Computed properties of Cs2SiF2Br2Cl2 (Fmmm)

Cs2SiF2Br2Cl2 was built from Cs2GeF2Cl4 (I4/mmm; itself a constructed crystal) by replacing 50% of the Cl by Br in an ordered pattern, then replacing Ge by Si.

How was it computed?
The geometry is from HSE06 (VASP, 520 eV cutoff) under symmetry constraints. Single-point runs followed with TM (VASP). Values from r2SCAN (VASP) and the machine-learned potential PET-MAD-S 1.6 follow a separate relaxation.

Computing times, on virtual CPUs of a shared Intel Xeon server
Method | k-points | One run
HSE06 (VASP) | 2×2×2 | 4.9 min on 2 CPUs
r2SCAN (VASP) | 5×5×5 | 3.5 min on 6 CPUs
TM (VASP) | 5×5×5 | 55 min on 2 CPUs
PET-MAD-S 1.6 | n/a | under 1 s on 1 CPU
One run is the wall time to compute the 9-atom cell from scratch, at fixed geometry with those k-points, plus any analysis of its bands, orbitals and charges, which differs between methods. Semilocal runs correct the energies, forces and stresses of HSE06 (VASP) for a coarse k-mesh, and a single run's time leaves them out.

The formation energy's elemental references include the Br2 molecule. TM is Tao and Mo's meta-GGA, which comes from an expansion of the density matrix. TM typically makes a semiconductor's gap 1.0 eV too narrow. The HSE06 k-mesh is coarse, which can put its gap about 0.05 eV off.

Where are the atoms?
Orthorhombic, Fmmm (No. 69), with a = 10.209 Å, b = 10.296 Å, c = 10.793 Å
F 8g (0.1614, 0, 0)
Br 8h (0, 0.2375, 0)
Cl 8i (0, 0, 0.2069)
Si 4a (0, 0, 0)
Cs 8f (1/4, 1/4, 1/4)

Cs has 4 Br at 3.72 and 4 Cl at 3.65 Å; Si has 2 Br at 2.44, 2 Cl at 2.23 and 2 F at 1.65 Å.

What is known of its stability?
At 0 K, PET-MAD-S 1.6 finds a vibration that is very soft or unstable.

What does the calculation predict?
Property | Method and value
Band gap (eV) | HSE06 gives 5.19, r2SCAN gives 4.28, TM gives 4.01
Formation energy (eV/atom) | HSE06 gives −2.098, r2SCAN gives −2.224, PET-MAD-S 1.6 gives −2.236
Volume per atom (Å³) | HSE06 gives 31.51, r2SCAN gives 30.05, PET-MAD-S 1.6 gives 30.03
Harmonic-mean electron mass (m_e) | r2SCAN gives 0.604

In HSE06 the gap is direct; the valence edge is mainly Br p and Cl p.